Relaxed surfaces of WLiYYbO6 (P21)

Miller indices refer to the conventional cell with roughly a = 5.3 Å, b = 5.5 Å, c = 7.7 Å, beta = 90.3°. A slab's termination, or an adsorbate's site, needn't be the most stable one. Unless it was free, the lattice is the bulk crystal's, which may come from another functional.

A (011) slab (6 Li, 36 O, 6 W, 6 Y and 6 Yb atoms), relaxed in r2SCAN with the first 22 atoms held:
60
Lattice="5.3071 0 0 -0.1789 9.4967 0 0 0 28.9613" pbc="T T F"
Li 1.35 1.879 12.199
Li 3.957 6.606 12.214
O 0.385 7.689 12.872
Yb 4.195 0.047 13.025
O 4.621 4.857 13.177
O 4.923 2.198 13.425
O 2.436 3.297 13.387
O 2.02 0.425 13.547
Y 1.434 5.322 13.683
O 2.871 7.337 13.914
W 1.278 8.355 14.441
W 4.029 3.51 14.513
O 4.993 9.202 15.084
Yb 1.291 1.812 15.245
O 0.686 6.688 15.348
O 0.314 3.883 15.509
O 3.07 4.933 15.452
O 3.466 2.203 15.758
Y 3.874 7.039 15.939
O 2.237 8.846 16.074
Li 1.35 5.264 16.747
Li 4.136 0.494 16.763
Li 1.186 8.152 8.072
O 0.375 4.398 8.401
O 4.821 1.305 8.537
Yb 3.993 5.953 8.671
O 4.769 8.123 8.863
O 2.225 9.455 8.863
O 1.869 6.597 8.984
Y 1.458 1.952 9.314
O 2.873 3.994 9.385
W 4.104 0.1 9.734
W 1.276 4.997 9.89
O 5.001 5.825 10.613
O 3.156 1.565 10.824
Yb 1.182 7.932 10.797
O 0.347 0.499 10.896
O 0.724 3.325 10.873
O 3.366 8.372 11.155
Y 3.878 3.636 11.399
O 2.254 5.517 11.549
O 0.561 1.65 17.458
Yb 4.25 3.446 17.531
O 4.591 8.252 17.751
O 4.899 5.591 17.99
O 2.428 6.654 17.974
O 2.086 3.817 18.105
Y 1.416 8.673 18.231
O 3.058 1.186 18.358
W 1.508 2.256 19.026
W 4.039 6.912 19.171
Yb 1.319 5.304 19.588
O -0.029 3.196 19.75
O 0.853 0.617 19.881
O 0.356 7.265 19.966
O 3.078 8.353 19.965
Y 4.059 0.839 20.2
O 3.412 5.622 20.366
O 2.631 2.531 20.582
Li 3.857 3.893 20.726

A (10-1) slab (6 Li, 36 O, 6 W, 6 Y and 6 Yb atoms), relaxed in r2SCAN:
60
Lattice="5.67 0 0 0 9.388 0 0 0 28.2399" pbc="T T F"
Li 0.14 2.173 7.992
O 3.229 4.957 8.165
O 5.332 0.414 8.312
O 1.044 7.331 8.723
O 1.808 2.489 8.756
Yb 5.155 5.72 9.123
Y 3.315 0.869 9.287
O 4.502 2.865 9.273
O 3.981 7.811 9.399
W 2.812 3.937 9.571
W 0.059 8.549 9.66
O 1.185 4.706 10.168
O 1.578 0.11 10.387
O 3.785 5.052 10.848
Yb 2.382 6.896 10.803
Y 0.438 2.253 10.91
O 4.701 0.492 10.956
O 2.647 2.638 11.236
O 0.158 7.308 11.21
Li 0.009 5.468 12.104
Li 2.824 0.786 12.178
O 5.413 3.467 12.599
O 3.054 8.174 12.564
Y 3.231 3.899 13.011
O 1.823 5.696 13.024
Yb 5.283 8.651 12.972
O 1.025 1.116 13.065
O 4.442 5.993 13.637
O 3.996 1.463 13.698
W 2.833 7.03 14.039
W 5.668 2.274 14.201
O 1.161 7.841 14.542
O 1.607 3.31 14.603
O 4.658 3.608 15.216
Y 0.396 5.404 15.228
O 3.86 8.188 15.175
Yb 2.448 0.653 15.268
O 2.578 5.837 15.641
O 0.219 1.13 15.675
Li 2.844 3.836 16.136
Li 5.659 8.517 16.062
O 2.993 1.996 17.03
O 5.482 6.666 17.004
Y 3.273 7.051 17.33
O 1.866 8.812 17.284
Yb 5.217 2.408 17.437
O 0.95 4.252 17.391
O 4.413 9.194 17.852
O 4.02 4.598 18.072
W 2.894 0.755 18.58
W 5.647 5.366 18.669
O 1.146 1.493 18.841
O 1.667 6.439 18.967
Y 0.48 8.434 18.953
Yb 2.32 3.584 19.117
O 3.879 1.973 19.517
O 4.643 6.815 19.483
O 2.497 8.89 19.928
O 0.394 4.347 20.075
Li 2.975 7.131 20.248

A (011) slab (12 Li, 72 O, 12 W, 12 Y and 12 Yb atoms), relaxed in r2SCAN with the first 44 atoms held:
120
Lattice="5.3071 0 0 -0.3578 18.9935 0 0 0 28.9613" pbc="T T F"
Li 1.35 1.879 12.199
Li 3.957 6.606 12.214
Li 1.171 11.375 12.199
Li 3.778 16.103 12.214
O 0.385 7.689 12.872
O 0.206 17.185 12.872
Yb 4.195 0.047 13.025
Yb 4.016 9.544 13.025
O 4.621 4.857 13.177
O 4.442 14.354 13.177
O 4.923 2.198 13.425
O 2.436 3.297 13.387
O 4.744 11.695 13.425
O 2.257 12.794 13.387
O 2.02 0.425 13.547
O 1.841 9.922 13.547
Y 1.434 5.322 13.683
Y 1.255 14.819 13.683
O 2.871 7.337 13.914
O 2.692 16.833 13.914
W 1.278 8.355 14.441
W 1.1 17.851 14.441
W 4.029 3.51 14.513
W 3.85 13.007 14.513
O 4.993 9.202 15.084
O 4.815 18.699 15.084
Yb 1.291 1.812 15.245
Yb 1.113 11.308 15.245
O 0.686 6.688 15.348
O 0.507 16.184 15.348
O 0.314 3.883 15.509
O 3.07 4.933 15.452
O 0.135 13.379 15.509
O 2.892 14.43 15.452
O 3.466 2.203 15.758
O 3.287 11.7 15.758
Y 3.874 7.039 15.939
Y 3.695 16.536 15.939
O 2.237 8.846 16.074
O 2.058 18.342 16.074
Li 1.35 5.264 16.747
Li 1.171 14.761 16.747
Li 4.136 0.494 16.763
Li 3.957 9.991 16.763
Li 0.985 17.657 8.075
O 0.42 4.317 8.448
O 0.143 13.962 8.387
O 4.796 1.314 8.55
Yb 4.056 5.954 8.604
O 4.531 10.866 8.628
Yb 3.775 15.489 8.684
O 4.569 17.637 8.863
O 2.025 18.953 8.884
O 4.685 8.118 8.968
O 2.171 9.432 8.992
O 1.661 16.106 9
O 1.956 6.517 9.072
Y 1.439 1.978 9.313
Y 1.232 11.389 9.345
O 2.896 3.966 9.396
O 2.648 13.511 9.38
W 4.084 0.112 9.743
W 3.864 9.561 9.739
W 1.319 4.996 9.912
W 1.054 14.484 9.883
O 5.029 5.811 10.59
O 4.808 15.355 10.613
Yb 1.166 7.995 10.683
O 3.146 1.552 10.84
Yb 1.001 17.434 10.801
O 0.326 0.49 10.908
O 0.745 3.296 10.909
O 0.104 10.006 10.943
O 2.882 11.099 10.914
O 0.503 12.85 10.859
O 3.3 8.396 11.236
O 3.176 17.867 11.167
Y 3.899 3.624 11.394
Y 3.652 13.11 11.389
O 2.275 5.455 11.586
O 2.047 15.024 11.551
O 0.535 1.579 17.503
Yb 4.245 3.44 17.531
O 0.376 11.153 17.458
Yb 4.058 12.94 17.533
O 4.593 8.243 17.757
O 4.38 17.77 17.801
O 4.9 5.577 17.998
O 2.431 6.642 17.979
O 4.693 15.103 18.01
O 2.207 16.177 17.994
O 2.061 3.796 18.075
O 1.896 13.322 18.12
Y 1.225 18.217 18.144
Y 1.418 8.66 18.231
O 3.054 1.177 18.339
O 2.87 10.683 18.36
W 1.531 2.25 19.039
W 1.316 11.749 19.028
W 4.043 6.901 19.176
W 3.816 16.408 19.183
Yb 1.324 5.277 19.584
Yb 1.087 14.806 19.582
O -0.221 12.701 19.75
O -0.05 3.135 19.766
O 0.661 10.11 19.878
O 0.941 0.535 19.975
O 0.362 7.245 19.967
O 3.08 8.345 19.969
O 0.144 16.784 20.071
O 2.851 17.878 20.06
Y 4.123 0.886 20.151
Y 3.867 10.332 20.206
O 3.415 5.607 20.366
O 3.164 15.136 20.384
O 2.639 2.542 20.575
O 2.438 12.02 20.586
Li 3.644 13.399 20.72
Li 3.874 3.889 20.775
Li 1.206 18.006 20.97

A (011) slab (12 Li, 72 O, 12 W, 12 Y and 12 Yb atoms), relaxed in r2SCAN with the first 44 atoms held:
120
Lattice="5.3071 0 0 -0.3578 18.9935 0 0 0 28.9613" pbc="T T F"
Li 1.35 1.879 12.199
Li 3.957 6.606 12.214
Li 1.171 11.375 12.199
Li 3.778 16.103 12.214
O 0.385 7.689 12.872
O 0.206 17.185 12.872
Yb 4.195 0.047 13.025
Yb 4.016 9.544 13.025
O 4.621 4.857 13.177
O 4.442 14.354 13.177
O 4.923 2.198 13.425
O 2.436 3.297 13.387
O 4.744 11.695 13.425
O 2.257 12.794 13.387
O 2.02 0.425 13.547
O 1.841 9.922 13.547
Y 1.434 5.322 13.683
Y 1.255 14.819 13.683
O 2.871 7.337 13.914
O 2.692 16.833 13.914
W 1.278 8.355 14.441
W 1.1 17.851 14.441
W 4.029 3.51 14.513
W 3.85 13.007 14.513
O 4.993 9.202 15.084
O 4.815 18.699 15.084
Yb 1.291 1.812 15.245
Yb 1.113 11.308 15.245
O 0.686 6.688 15.348
O 0.507 16.184 15.348
O 0.314 3.883 15.509
O 3.07 4.933 15.452
O 0.135 13.379 15.509
O 2.892 14.43 15.452
O 3.466 2.203 15.758
O 3.287 11.7 15.758
Y 3.874 7.039 15.939
Y 3.695 16.536 15.939
O 2.237 8.846 16.074
O 2.058 18.342 16.074
Li 1.35 5.264 16.747
Li 1.171 14.761 16.747
Li 4.136 0.494 16.763
Li 3.957 9.991 16.763
Li 0.986 17.656 8.075
O 0.419 4.317 8.447
O 0.143 13.96 8.386
O 4.797 1.312 8.548
Yb 4.056 5.955 8.603
O 4.532 10.863 8.626
Yb 3.776 15.49 8.684
O 4.571 17.635 8.864
O 2.026 18.951 8.883
O 4.685 8.117 8.966
O 2.172 9.43 8.99
O 1.661 16.103 8.999
O 1.956 6.514 9.07
Y 1.44 1.975 9.312
Y 1.232 11.386 9.345
O 2.895 3.964 9.396
O 2.648 13.509 9.38
W 4.085 0.112 9.743
W 3.865 9.56 9.739
W 1.319 4.993 9.911
W 1.055 14.481 9.883
O 5.029 5.809 10.589
O 4.809 15.352 10.611
Yb 1.165 7.992 10.683
O 3.148 1.55 10.839
Yb 1.003 17.432 10.8
O 0.328 0.488 10.907
O 0.745 3.294 10.907
O 0.105 10.005 10.942
O 2.883 11.096 10.913
O 0.504 12.848 10.858
O 3.302 8.394 11.234
O 3.177 17.865 11.167
Y 3.899 3.624 11.397
Y 3.653 13.109 11.392
O 2.046 15.025 11.549
O 2.274 5.454 11.583
O 0.511 1.564 17.536
Yb 4.237 3.45 17.527
O 0.371 11.147 17.457
Yb 4.056 12.936 17.533
O 4.584 8.247 17.756
O 4.382 17.778 17.818
O 4.889 5.586 17.984
O 2.42 6.647 17.971
O 4.696 15.104 18.001
O 2.215 16.177 17.991
O 2.06 3.801 18.07
O 1.895 13.32 18.107
Y 1.235 18.216 18.149
Y 1.409 8.665 18.234
O 3.045 1.177 18.288
O 2.872 10.682 18.354
W 1.537 2.251 19.046
W 1.316 11.746 19.027
W 4.025 6.9 19.174
W 3.822 16.393 19.187
Yb 1.3 5.275 19.571
Yb 1.085 14.792 19.573
O -0.229 12.703 19.745
O -0.046 3.159 19.77
O 0.662 10.105 19.883
O 0.966 0.512 19.995
O 0.344 7.241 19.967
O 3.069 8.343 19.97
Y 4.154 0.869 20.053
O 0.154 16.767 20.082
O 2.867 17.876 20.079
Y 3.868 10.33 20.195
O 3.395 5.597 20.354
O 3.155 15.133 20.392
O 2.66 2.486 20.574
O 2.435 12.016 20.586
Li 3.86 3.876 20.748
Li 3.642 13.394 20.712
Li 1.222 17.989 20.944

A (11-2) slab (10 Li, 60 O, 10 W, 10 Y and 10 Yb atoms), relaxed in r2SCAN with the first 30 atoms held:
100
Lattice="7.7662 0 0 0.3907 10.9605 0 0 0 29.0664" pbc="T T F"
O 5.291 7.546 12.505
O 3.791 3.792 12.726
O 7.625 5.747 12.81
O 3.124 9.209 12.893
O 7.759 0.547 13.036
O 2.866 6.539 13.337
O 3.051 1.255 13.573
O 6.817 3.321 13.638
O 7.942 8.76 13.569
O 5.786 10.386 13.884
Yb 5.147 1.881 14.314
Yb 1.094 2.074 14.376
O 1.483 4.344 14.479
O 5.574 5.562 14.547
Li 3.743 10.389 14.548
W 7.606 10.451 14.506
Li 3.518 4.95 14.551
W 7.415 4.883 14.589
Y 5.946 7.805 14.702
Y 1.917 7.938 14.788
O 1.665 10.332 15.199
O 7.931 6.578 15.419
O 3.998 8.532 15.503
O 6.873 1.034 15.587
O 4.133 3.333 15.729
O 7.005 9.324 16.03
O 3.924 0.585 16.262
O 7.19 4.041 16.266
O 3.19 6.106 16.331
O 1.768 2.211 16.577
O 7.535 6.042 7.664
O 3.065 6.785 8.188
O 6.706 8.745 8.239
O 7.377 3.165 8.254
O 5.25 4.679 8.678
W 7.07 4.922 8.949
Yb 4.992 7.222 8.872
Yb 1.216 7.414 8.87
O 5.103 0.078 9.114
Li 3.23 5.068 9.056
O 1.252 9.765 9.182
W 7.136 10.111 9.333
Y 5.5 2.3 9.449
Li 3.257 10.243 9.366
Y 1.128 2.524 9.728
O 1.184 4.799 9.743
O 7.378 0.943 9.899
O 3.377 2.84 10.023
O 6.703 6.299 10.243
O 4.031 8.733 10.33
O 6.689 3.619 10.725
O 3.813 5.959 10.894
O 2.617 0.507 10.97
O 6.936 9.398 10.983
O 1.659 7.579 11.173
Yb 1.365 9.994 11.661
O 5.113 1.574 11.769
Li 7.366 7.505 11.795
W 3.498 7.64 11.807
Yb 4.974 10.286 11.775
W 3.268 2.119 11.897
O 1.408 2.812 11.934
Li 7.071 2.2 12.019
Y 1.795 5.074 11.988
Y 5.618 5.098 12.012
Yb 5.257 4.807 17.114
O 5.672 7.088 17.116
Li 7.715 7.546 17.066
W 3.535 2.325 17.195
Yb 1.407 4.767 17.175
Li 7.504 2.343 17.287
W 3.817 7.621 17.298
O 1.944 8.293 17.274
Y 2.477 10.513 17.323
Y 6.055 10.845 17.406
O 5.408 2.214 17.846
O 0.086 0.252 18.097
O 4.429 9.367 18.095
O 3.252 3.857 18.261
O 0.251 6.246 18.507
O 2.988 1.157 18.735
O 0.366 3.415 18.855
O 3.703 6.922 19.083
O 5.868 4.862 19.412
Yb 5.974 7.251 19.433
O 5.842 0.232 19.739
Yb 1.608 7.557 19.716
O 2.105 9.846 19.699
Li 4.113 10.541 19.689
W 8.133 10.609 19.848
Li 3.789 4.833 19.97
O 7.438 8.9 19.951
Y 5.801 2.507 20.094
Y 2.008 2.607 20.207
W 7.733 4.945 20.184
O 1.82 5.004 20.397
O 3.955 2.983 20.881
O 0.437 0.964 20.985
O 7.397 6.488 21.073
O 7.346 3.625 21.358

A (111) slab (8 Li, 48 O, 8 W, 8 Y and 8 Yb atoms), relaxed in r2SCAN with the first 29 atoms held:
80
Lattice="7.7662 0 0 3.5044 8.4886 0 0 0 29.1043" pbc="T T F"
O 9.29 5.251 11.933
Li 7.248 4.619 12.139
W 3.344 4.678 12.186
O 7.809 0.912 12.256
O 5.169 3.982 12.285
O 3.888 6.401 12.741
Y 5.824 1.971 13.205
O 9.005 7.902 13.32
Y 1.795 1.93 13.358
O 6.946 6.108 13.579
O 7.819 3.342 13.766
W 7.171 7.962 13.867
Li 11.04 8.019 13.918
O 3.002 4.123 13.986
O 3.876 1.431 14.143
Yb 9.043 5.594 14.402
O 5.33 8.21 14.499
Yb 4.989 5.594 14.605
O 6.883 1.173 15.058
O 5.664 3.542 15.411
Li 3.621 2.91 15.617
O 2.946 6.679 15.565
W 7.484 2.969 15.663
O 7.686 7.692 15.734
O 1.542 2.273 15.762
O 8.028 4.692 16.218
Y 2.197 0.262 16.682
Y 5.934 0.221 16.836
O 5.378 6.193 16.797
Yb 2.699 0.664 8.094
O 6.334 4.585 8.131
O 5.36 7.051 8.498
O 6.554 1.669 8.712
O 3.412 2.596 8.841
O 8.805 5.546 8.824
W 6.961 6.114 8.88
Li 2.871 6.336 8.931
O 7.722 7.903 8.961
Y 5.249 3.408 9.705
O 1.35 1.129 9.806
Y 1.686 3.614 9.792
O 10.588 7.796 10.116
W 7.259 1.2 10.281
O 3.66 5.023 10.264
O 6.674 5.89 10.648
O 7.446 3.126 10.685
Li 3.448 1.34 10.802
Yb 4.866 7.356 10.964
O 5.398 1.359 11.057
Yb 8.639 7.395 11.112
O 2.736 2.873 11.62
O 6.568 8.416 12.08
O 3.316 4.395 17.064
O 4.144 1.638 17.3
W 3.54 6.243 17.32
Li 7.43 6.363 17.26
O 7.119 2.358 17.454
O 3.749 8.207 17.613
Yb 5.407 3.828 17.809
O 9.456 6.528 17.981
Yb 9.168 3.926 18.159
O 6.734 7.971 18.549
Li 7.806 1.101 18.845
O 1.93 1.858 18.951
O 7.147 4.605 19.113
O 5.642 0.55 19.227
W 3.894 1.297 19.244
O 4.052 6.031 19.228
O 4.386 2.998 19.666
Y 9.916 7.112 20.114
Y 5.691 7.248 20.321
O 9.521 4.723 20.384
Li 4.052 4.579 20.551
O 3.885 8.418 20.784
O 3.293 0.728 20.929
W 7.586 4.827 20.891
Yb 1.393 1.859 21.192
O 7.972 6.634 21.176
O 5.803 5.24 21.306
O 7.758 3.399 21.966
